Relaxed crystal structures

Sc2NiSn6 (Cmmm), relaxed in r2SCAN:
{"group": "Cmmm", "cell": {"a": 4.27, "b": 22.05, "c": 4.284}, "sites": [["Sc", "4i", 0, 0.1782, 0], ["Ni", "2c", 0.5, 0, 0.5], ["Sn", "4i", 0, 0.4279, 0], ["Sn", "4j", 0, 0.0725, 0.5], ["Sn", "4j", 0, 0.2952, 0.5]]}

Lu2NiGe6 (Amm2), relaxed in r2SCAN:
{"group": "Amm2", "cell": {"a": 3.986, "b": 3.926, "c": 21.087}, "sites": [["Lu", "2b", 0.5, 0, 0.668], ["Lu", "2b", 0.5, 0, 0.3327], ["Ni", "2a", 0, 0, 0.1111], ["Ge", "2b", 0.5, 0, 0.0537], ["Ge", "2a", 0, 0, 0.5531], ["Ge", "2a", 0, 0, 0.2185], ["Ge", "2a", 0, 0, 0.7934], ["Ge", "2a", 0, 0, 0.4353], ["Ge", "2b", 0.5, 0, 0.9365]]}

La2PtGe6 (Cm), relaxed in r2SCAN:
{"group": "Cm", "cell": {"a": 22.428, "b": 4.103, "c": 4.377, "beta": 89.1}, "sites": [["La", "2a", 0.666, 0, 0.5], ["La", "2a", 0.337, 0, 0.4822], ["Pt", "2a", 0.1094, 0, 0.9662], ["Ge", "2a", 0.0497, 0, 0.4924], ["Ge", "2a", 0.5469, 0, 0.0927], ["Ge", "2a", 0.2195, 0, 0.0022], ["Ge", "2a", 0.7854, 0, -0.0154], ["Ge", "2a", 0.44, 0, 0.9617], ["Ge", "2a", 0.9409, 0, 0.5918]]}

La2PtSn6 (Cmmm), relaxed in r2SCAN:
{"group": "Cmmm", "cell": {"a": 4.46, "b": 24.182, "c": 4.59}, "sites": [["La", "4i", 0, 0.1739, 0], ["Pt", "2c", 0.5, 0, 0.5], ["Sn", "4i", 0, 0.4336, 0], ["Sn", "4j", 0, 0.0681, 0.5], ["Sn", "4j", 0, 0.2894, 0.5]]}

La2PtGe6 (Cmmm), relaxed in r2SCAN:
{"group": "Cmmm", "cell": {"a": 4.047, "b": 23.957, "c": 4.186}, "sites": [["La", "4i", 0, 0.1707, 0], ["Pt", "2c", 0.5, 0, 0.5], ["Ge", "4i", 0, 0.4361, 0], ["Ge", "4j", 0, 0.0665, 0.5], ["Ge", "4j", 0, 0.2815, 0.5]]}

Yb2PtGe6 (Amm2), relaxed in r2SCAN:
{"group": "Amm2", "cell": {"a": 4.135, "b": 3.974, "c": 22.085}, "sites": [["Yb", "2b", 0.5, 0, 0.666], ["Yb", "2b", 0.5, 0, 0.328], ["Pt", "2a", 0, 0, 0.1081], ["Ge", "2b", 0.5, 0, 0.0438], ["Ge", "2a", 0, 0, 0.5406], ["Ge", "2a", 0, 0, 0.2184], ["Ge", "2a", 0, 0, 0.7863], ["Ge", "2a", 0, 0, 0.4285], ["Ge", "2b", 0.5, 0, 0.9316]]}

La2PdGe6 (Cm), relaxed in r2SCAN:
{"group": "Cm", "cell": {"a": 22.463, "b": 4.083, "c": 4.381, "beta": 89.21}, "sites": [["La", "2a", 0.666, 0, 0.5], ["La", "2a", 0.3368, 0, 0.4868], ["Pd", "2a", 0.1088, 0, 0.9675], ["Ge", "2a", 0.0498, 0, 0.4916], ["Ge", "2a", 0.5463, 0, 0.1], ["Ge", "2a", 0.2194, 0, 0.0009], ["Ge", "2a", 0.7855, 0, 0.9897], ["Ge", "2a", 0.4398, 0, 0.966], ["Ge", "2a", 0.9413, 0, 0.5946]]}
